Relaxed structures from a DFT study of N2 adsorbed on bare anatase TiO2(101)

They can include metastable forms and reference structures, such as a clean host or a free molecule. Learned potentials proposed many of the starting structures, and made any amorphous part.

A slab (N2O96Ti48), relaxed in r2SCAN+rVV10 with the first 36 atoms held:
146
Lattice="11.3252 0 0 0 10.2475 0 0 0 30" pbc="T T F"
O 3.773 1.525 5
O 7.548 1.525 5
O 11.323 1.525 5
O 1.885 6.649 5
O 5.661 6.649 5
O 9.436 6.649 5
O 1.886 3.627 5.66
O 5.661 3.627 5.66
O 9.436 3.627 5.66
O 3.773 8.751 5.66
O 7.548 8.751 5.66
O 11.323 8.751 5.66
Ti 3.774 3.12 5.878
Ti 7.549 3.12 5.878
Ti 11.324 3.12 5.878
Ti 1.886 8.243 5.878
Ti 5.661 8.243 5.878
Ti 9.436 8.243 5.878
Ti 3.773 0.345 6.408
Ti 7.548 0.345 6.408
Ti 11.323 0.345 6.408
O 3.773 5.083 6.402
O 7.548 5.083 6.402
O 11.323 5.083 6.402
Ti 1.885 5.469 6.408
Ti 5.66 5.469 6.408
Ti 9.435 5.469 6.408
O 1.886 10.207 6.402
O 5.661 10.207 6.402
O 9.436 10.207 6.402
O 3.773 2.171 7.378
O 7.549 2.171 7.378
O 11.324 2.171 7.378
O 1.886 7.295 7.378
O 5.661 7.295 7.378
O 9.436 7.295 7.378
O 1.886 5.041 8.45
O 5.661 5.041 8.45
O 9.436 5.041 8.45
O 3.774 10.163 8.451
O 7.548 10.161 8.455
O 11.323 10.163 8.451
Ti 3.773 1.669 9.321
Ti 7.548 1.664 9.321
Ti 11.323 1.668 9.321
Ti 1.886 6.794 9.321
Ti 5.661 6.793 9.321
Ti 9.436 6.793 9.321
O 1.886 2.068 9.37
O 5.661 2.067 9.371
O 9.435 2.067 9.371
O 3.774 7.193 9.37
O 7.548 7.193 9.371
O 11.323 7.193 9.37
O 3.774 3.564 9.941
O 7.548 3.564 9.94
O 11.323 3.564 9.94
O 1.886 8.688 9.945
O 5.661 8.688 9.947
O 9.436 8.688 9.947
Ti 5.662 3.949 9.989
Ti 9.435 3.949 9.989
Ti 1.886 3.95 9.988
Ti 3.774 9.075 9.991
Ti 7.549 9.072 10
Ti 11.323 9.075 9.991
O -0.001 0.608 10.844
O 3.773 0.608 10.844
O 7.548 0.605 10.848
O 1.886 5.731 10.843
O 5.663 5.732 10.844
O 9.434 5.732 10.844
O 1.886 3.526 11.957
O 5.662 3.526 11.956
O 9.434 3.526 11.956
O 7.548 8.644 11.973
O 3.776 8.65 11.961
O 11.321 8.65 11.961
Ti 3.773 0.185 12.814
Ti 7.548 0.176 12.817
Ti 11.324 0.185 12.814
Ti 1.886 5.31 12.81
Ti 5.662 5.312 12.809
Ti 9.435 5.312 12.809
O 1.886 0.57 12.861
O 5.662 0.569 12.861
O 9.435 0.569 12.86
O 3.774 5.698 12.858
O 7.548 5.696 12.867
O 11.323 5.698 12.858
O 3.774 2.066 13.432
O 7.549 2.065 13.433
O 11.324 2.066 13.432
O 1.886 7.191 13.431
O 5.661 7.187 13.449
O 9.436 7.187 13.449
Ti 1.886 2.468 13.48
Ti 5.663 2.464 13.477
Ti 9.434 2.464 13.476
Ti -0.001 7.591 13.485
Ti 3.773 7.591 13.485
Ti 7.549 7.587 13.513
O 1.886 4.22 14.347
O 5.659 4.218 14.345
O 9.438 4.218 14.345
O 3.775 9.347 14.353
O 7.549 9.345 14.362
O 11.323 9.347 14.353
O 1.886 1.968 15.429
O 5.66 1.969 15.425
O 9.437 1.969 15.425
O 0.012 7.098 15.429
O 3.76 7.098 15.429
O 7.549 7.092 15.463
Ti 1.886 3.796 16.391
Ti 5.661 3.807 16.374
Ti 9.437 3.807 16.374
O 0.002 4.188 16.379
O 3.771 4.188 16.379
O 7.549 4.201 16.376
Ti 3.776 8.926 16.397
Ti 7.549 8.918 16.405
Ti 11.322 8.926 16.397
O 1.886 9.316 16.395
O 5.662 9.316 16.397
O 9.436 9.316 16.397
Ti 1.886 1.022 16.93
Ti 5.664 1.03 16.929
Ti 9.434 1.03 16.929
Ti 0.005 6.146 16.925
Ti 3.767 6.146 16.925
Ti 7.549 6.143 16.988
O 5.648 5.646 17.137
O 9.45 5.646 17.137
O 3.776 0.522 17.156
O 7.549 0.525 17.156
O 11.322 0.522 17.156
O 1.886 5.636 17.161
O 1.886 2.624 17.803
O 5.671 2.637 17.796
O 9.427 2.637 17.796
O 3.776 7.746 17.803
O 11.323 7.746 17.803
O 7.549 7.764 17.829
N 7.55 5.071 19.262
N 7.552 4.531 20.21

A slab (N2O96Ti48), relaxed in r2SCAN+rVV10 with the first 36 atoms held:
146
Lattice="11.3252 0 0 0 10.2475 0 0 0 30" pbc="T T F"
O 3.773 1.525 5
O 7.548 1.525 5
O 11.323 1.525 5
O 1.885 6.649 5
O 5.661 6.649 5
O 9.436 6.649 5
O 1.886 3.627 5.66
O 5.661 3.627 5.66
O 9.436 3.627 5.66
O 3.773 8.751 5.66
O 7.548 8.751 5.66
O 11.323 8.751 5.66
Ti 3.774 3.12 5.878
Ti 7.549 3.12 5.878
Ti 11.324 3.12 5.878
Ti 1.886 8.243 5.878
Ti 5.661 8.243 5.878
Ti 9.436 8.243 5.878
Ti 3.773 0.345 6.408
Ti 7.548 0.345 6.408
Ti 11.323 0.345 6.408
O 3.773 5.083 6.402
O 7.548 5.083 6.402
O 11.323 5.083 6.402
Ti 1.885 5.469 6.408
Ti 5.66 5.469 6.408
Ti 9.435 5.469 6.408
O 1.886 10.207 6.402
O 5.661 10.207 6.402
O 9.436 10.207 6.402
O 3.773 2.171 7.378
O 7.549 2.171 7.378
O 11.324 2.171 7.378
O 1.886 7.295 7.378
O 5.661 7.295 7.378
O 9.436 7.295 7.378
O 7.548 10.164 8.45
O 1.886 5.038 8.454
O 5.66 5.039 8.451
O 9.436 5.039 8.451
O 3.773 10.165 8.451
O 11.323 10.165 8.451
Ti -0.001 1.67 9.321
Ti 3.773 1.67 9.321
Ti 7.548 1.67 9.321
Ti 1.886 6.787 9.322
Ti 5.661 6.792 9.322
Ti 9.436 6.792 9.322
O 1.886 2.069 9.372
O 5.661 2.07 9.37
O 9.436 2.07 9.37
O -0.001 7.191 9.371
O 3.773 7.191 9.371
O 7.548 7.192 9.37
O 3.773 3.564 9.946
O 7.548 3.564 9.945
O 11.324 3.564 9.946
O 1.886 8.688 9.94
O 5.661 8.688 9.941
O 9.436 8.688 9.941
Ti 1.886 3.949 10
Ti 5.661 3.951 9.991
Ti 9.436 3.951 9.991
Ti 0 9.073 9.989
Ti 3.772 9.073 9.989
Ti 7.548 9.074 9.988
O 0 0.609 10.845
O 3.772 0.609 10.845
O 7.548 0.608 10.842
O 1.886 5.729 10.848
O 5.661 5.732 10.844
O 9.436 5.732 10.844
O 1.886 3.52 11.973
O 5.658 3.527 11.961
O 9.439 3.527 11.961
O 0 8.65 11.956
O 3.772 8.65 11.956
O 7.548 8.65 11.957
Ti 0 0.188 12.809
Ti 3.772 0.188 12.809
Ti 7.548 0.187 12.81
Ti 1.886 5.299 12.817
Ti 5.661 5.309 12.815
Ti 9.436 5.309 12.815
O 1.886 0.573 12.867
O 5.66 0.574 12.858
O 9.437 0.574 12.858
O -0.001 5.693 12.86
O 3.773 5.693 12.86
O 7.549 5.694 12.861
O 3.773 2.063 13.449
O 7.549 2.068 13.43
O 11.324 2.063 13.449
O 1.886 7.188 13.433
O 5.661 7.19 13.432
O 9.436 7.19 13.432
Ti 1.886 2.463 13.513
Ti 5.661 2.467 13.485
Ti 9.436 2.467 13.485
Ti 0 7.588 13.477
Ti 3.772 7.588 13.477
Ti 7.549 7.591 13.48
O 3.776 9.342 14.345
O 7.549 9.344 14.347
O 11.321 9.342 14.345
O 1.886 4.221 14.362
O 5.66 4.223 14.353
O 9.437 4.223 14.353
O 5.675 1.975 15.429
O 9.422 1.975 15.429
O 3.775 7.093 15.425
O 7.549 7.092 15.429
O 11.322 7.093 15.425
O 1.886 1.968 15.463
Ti 1.886 3.794 16.405
Ti 5.659 3.802 16.397
Ti 9.438 3.802 16.397
O -0.001 4.192 16.397
O 3.773 4.192 16.397
O 7.549 4.192 16.395
Ti 3.774 8.931 16.374
Ti 7.549 8.919 16.391
Ti 11.323 8.931 16.374
O 1.886 9.324 16.375
O 5.664 9.312 16.379
O 9.433 9.312 16.379
Ti 5.668 1.023 16.925
Ti 9.429 1.023 16.925
Ti 7.549 6.146 16.93
Ti 0.001 6.154 16.93
Ti 3.771 6.154 16.93
Ti 1.886 1.019 16.988
O 3.787 0.522 17.136
O 11.31 0.522 17.137
O 7.549 0.512 17.162
O 1.886 5.649 17.157
O 5.66 5.646 17.156
O 9.438 5.646 17.156
O 1.886 2.64 17.829
O 5.659 2.622 17.803
O 9.438 2.622 17.803
O 7.549 7.748 17.803
O 0.008 7.761 17.796
O 3.764 7.761 17.796
N 1.887 10.191 19.261
N 1.888 9.648 20.207

A slab (N2O96Ti48), relaxed in r2SCAN+rVV10 with the first 36 atoms held:
146
Lattice="11.3252 0 0 0 10.2475 0 0 0 30" pbc="T T F"
O 3.773 1.525 5
O 7.548 1.525 5
O 11.323 1.525 5
O 1.885 6.649 5
O 5.661 6.649 5
O 9.436 6.649 5
O 1.886 3.627 5.66
O 5.661 3.627 5.66
O 9.436 3.627 5.66
O 3.773 8.751 5.66
O 7.548 8.751 5.66
O 11.323 8.751 5.66
Ti 3.774 3.12 5.878
Ti 7.549 3.12 5.878
Ti 11.324 3.12 5.878
Ti 1.886 8.243 5.878
Ti 5.661 8.243 5.878
Ti 9.436 8.243 5.878
Ti 3.773 0.345 6.408
Ti 7.548 0.345 6.408
Ti 11.323 0.345 6.408
O 3.773 5.083 6.402
O 7.548 5.083 6.402
O 11.323 5.083 6.402
Ti 1.885 5.469 6.408
Ti 5.66 5.469 6.408
Ti 9.435 5.469 6.408
O 1.886 10.207 6.402
O 5.661 10.207 6.402
O 9.436 10.207 6.402
O 3.773 2.171 7.378
O 7.549 2.171 7.378
O 11.324 2.171 7.378
O 1.886 7.295 7.378
O 5.661 7.295 7.378
O 9.436 7.295 7.378
O 3.773 10.164 8.45
O 1.885 5.039 8.451
O 5.661 5.039 8.451
O 9.436 5.038 8.454
O 7.548 10.165 8.451
O 11.323 10.165 8.451
Ti 3.773 1.67 9.321
Ti 7.549 1.67 9.321
Ti 11.323 1.67 9.321
Ti 1.886 6.792 9.322
Ti 5.661 6.792 9.322
Ti 9.436 6.788 9.322
O 1.886 2.07 9.371
O 5.661 2.07 9.37
O 9.436 2.069 9.371
O 3.773 7.192 9.37
O 7.549 7.191 9.371
O 11.323 7.191 9.371
O 3.773 3.565 9.945
O 7.549 3.564 9.946
O 11.323 3.564 9.946
O 1.885 8.688 9.941
O 5.661 8.688 9.941
O 9.436 8.688 9.94
Ti 9.436 3.949 10
Ti 1.886 3.951 9.991
Ti 5.661 3.951 9.991
Ti 3.773 9.074 9.988
Ti 7.55 9.073 9.989
Ti 11.322 9.073 9.989
O 3.773 0.608 10.843
O 7.55 0.609 10.845
O 11.322 0.609 10.845
O 1.886 5.732 10.844
O 5.66 5.732 10.844
O 9.436 5.729 10.847
O 1.883 3.527 11.961
O 5.664 3.527 11.961
O 9.436 3.521 11.973
O 3.773 8.65 11.957
O 7.55 8.65 11.956
O 11.322 8.65 11.956
Ti 3.773 0.186 12.81
Ti 7.549 0.188 12.809
Ti 11.322 0.188 12.809
Ti 1.886 5.309 12.814
Ti 5.661 5.309 12.814
Ti 9.436 5.3 12.817
O 1.885 0.574 12.858
O 5.661 0.574 12.858
O 9.436 0.572 12.867
O 3.773 5.694 12.861
O 7.549 5.693 12.86
O 11.323 5.693 12.86
O 3.773 2.067 13.43
O 7.549 2.063 13.448
O 11.323 2.063 13.448
O 1.886 7.19 13.432
O 5.661 7.19 13.431
O 9.436 7.188 13.434
Ti 1.886 2.467 13.484
Ti 5.66 2.467 13.484
Ti 9.436 2.463 13.513
Ti 3.773 7.591 13.48
Ti 7.55 7.587 13.477
Ti 11.322 7.587 13.477
O 0.001 9.342 14.345
O 3.773 9.344 14.347
O 7.546 9.342 14.345
O 1.885 4.223 14.353
O 5.662 4.223 14.353
O 9.436 4.221 14.362
O 1.899 1.975 15.429
O 5.647 1.975 15.429
O 0 7.093 15.425
O 3.773 7.092 15.429
O 7.547 7.093 15.425
O 9.436 1.968 15.462
Ti 1.884 3.802 16.397
Ti 5.663 3.802 16.397
Ti 9.436 3.794 16.404
O 3.773 4.192 16.395
O 7.549 4.192 16.396
O 11.323 4.192 16.396
Ti 3.773 8.919 16.391
Ti 7.548 8.931 16.374
Ti 11.323 8.931 16.374
O 1.889 9.312 16.379
O 5.658 9.312 16.379
O 9.436 9.324 16.375
Ti 1.893 1.022 16.925
Ti 5.654 1.022 16.925
Ti 3.773 6.146 16.93
Ti 7.551 6.154 16.93
Ti 11.321 6.154 16.93
Ti 9.436 1.019 16.987
O 0.012 0.522 17.136
O 7.535 0.522 17.136
O 3.773 0.512 17.161
O 1.884 5.645 17.156
O 5.662 5.645 17.156
O 9.436 5.648 17.156
O 1.884 2.622 17.803
O 5.663 2.622 17.803
O 9.436 2.64 17.828
O 3.773 7.747 17.803
O 7.559 7.76 17.796
O 11.313 7.76 17.796
N 9.436 10.201 19.263
N 9.436 9.671 20.217

A slab (N2O96Ti48), relaxed in r2SCAN+rVV10 with the first 36 atoms held:
146
Lattice="11.3252 0 0 0 10.2475 0 0 0 30" pbc="T T F"
O 3.773 1.525 5
O 7.548 1.525 5
O 11.323 1.525 5
O 1.885 6.649 5
O 5.661 6.649 5
O 9.436 6.649 5
O 1.886 3.627 5.66
O 5.661 3.627 5.66
O 9.436 3.627 5.66
O 3.773 8.751 5.66
O 7.548 8.751 5.66
O 11.323 8.751 5.66
Ti 3.774 3.12 5.878
Ti 7.549 3.12 5.878
Ti 11.324 3.12 5.878
Ti 1.886 8.243 5.878
Ti 5.661 8.243 5.878
Ti 9.436 8.243 5.878
Ti 3.773 0.345 6.408
Ti 7.548 0.345 6.408
Ti 11.323 0.345 6.408
O 3.773 5.083 6.402
O 7.548 5.083 6.402
O 11.323 5.083 6.402
Ti 1.885 5.469 6.408
Ti 5.66 5.469 6.408
Ti 9.435 5.469 6.408
O 1.886 10.207 6.402
O 5.661 10.207 6.402
O 9.436 10.207 6.402
O 3.773 2.171 7.378
O 7.549 2.171 7.378
O 11.324 2.171 7.378
O 1.886 7.295 7.378
O 5.661 7.295 7.378
O 9.436 7.295 7.378
O 5.661 5.041 8.45
O 1.886 5.041 8.451
O 9.436 5.041 8.451
O 3.773 10.163 8.451
O 7.549 10.163 8.451
O 11.323 10.162 8.455
Ti 3.773 1.669 9.321
Ti 7.549 1.669 9.321
Ti 11.324 1.664 9.322
Ti 1.885 6.793 9.321
Ti 5.661 6.794 9.321
Ti 9.437 6.793 9.321
O 1.885 2.067 9.371
O 5.661 2.068 9.37
O 9.437 2.068 9.371
O 3.773 7.194 9.37
O 7.549 7.194 9.37
O 11.324 7.193 9.371
O 3.773 3.564 9.941
O 7.549 3.564 9.941
O 11.324 3.564 9.94
O 1.885 8.688 9.947
O 5.661 8.688 9.946
O 9.436 8.688 9.947
Ti 1.885 3.949 9.989
Ti 9.437 3.949 9.989
Ti 5.661 3.95 9.988
Ti 3.773 9.075 9.991
Ti 7.549 9.075 9.991
Ti 11.324 9.073 10
O 3.774 0.608 10.844
O 7.548 0.608 10.844
O 11.324 0.605 10.848
O 1.884 5.732 10.844
O 5.661 5.731 10.842
O 9.438 5.732 10.844
O 1.885 3.526 11.956
O 5.661 3.527 11.957
O 9.438 3.526 11.956
O 11.324 8.644 11.973
O 3.77 8.65 11.961
O 7.552 8.65 11.961
Ti 3.774 0.185 12.815
Ti 7.548 0.185 12.815
Ti 11.324 0.176 12.817
Ti 1.885 5.312 12.809
Ti 5.661 5.31 12.81
Ti 9.437 5.312 12.809
O 1.885 0.569 12.86
O 5.661 0.57 12.861
O 9.437 0.569 12.86
O 3.773 5.698 12.858
O 7.549 5.698 12.858
O 11.324 5.696 12.867
O 3.774 2.066 13.432
O 7.549 2.066 13.432
O 11.324 2.065 13.433
O 1.886 7.187 13.449
O 5.661 7.191 13.43
O 9.437 7.187 13.449
Ti 1.884 2.464 13.476
Ti 5.661 2.468 13.48
Ti 9.438 2.464 13.477
Ti 3.774 7.591 13.485
Ti 7.548 7.591 13.485
Ti 11.324 7.587 13.514
O 1.888 4.218 14.345
O 5.661 4.221 14.347
O 9.434 4.218 14.345
O 3.772 9.347 14.353
O 7.55 9.347 14.353
O 11.324 9.345 14.362
O 1.887 1.969 15.425
O 5.661 1.969 15.429
O 9.435 1.969 15.425
O 3.788 7.098 15.429
O 7.535 7.098 15.429
O 11.324 7.092 15.463
Ti 1.886 3.807 16.374
Ti 5.661 3.796 16.391
Ti 9.436 3.807 16.374
O 3.777 4.189 16.379
O 7.546 4.189 16.379
O 11.324 4.2 16.376
Ti 3.772 8.926 16.397
Ti 7.551 8.926 16.397
Ti 11.324 8.918 16.405
O 1.886 9.316 16.397
O 5.661 9.316 16.395
O 9.437 9.316 16.397
Ti 1.883 1.03 16.93
Ti 5.661 1.022 16.93
Ti 9.439 1.03 16.93
Ti 3.78 6.147 16.925
Ti 7.542 6.147 16.925
Ti 11.324 6.143 16.988
O 1.9 5.646 17.136
O 9.423 5.646 17.137
O 3.772 0.522 17.156
O 7.55 0.522 17.156
O 11.324 0.525 17.157
O 5.661 5.636 17.162
O 1.876 2.637 17.796
O 5.661 2.624 17.803
O 9.446 2.637 17.796
O 3.772 7.746 17.803
O 7.55 7.746 17.803
O 11.324 7.764 17.829
N 0 5.074 19.263
N 0.002 4.539 20.213
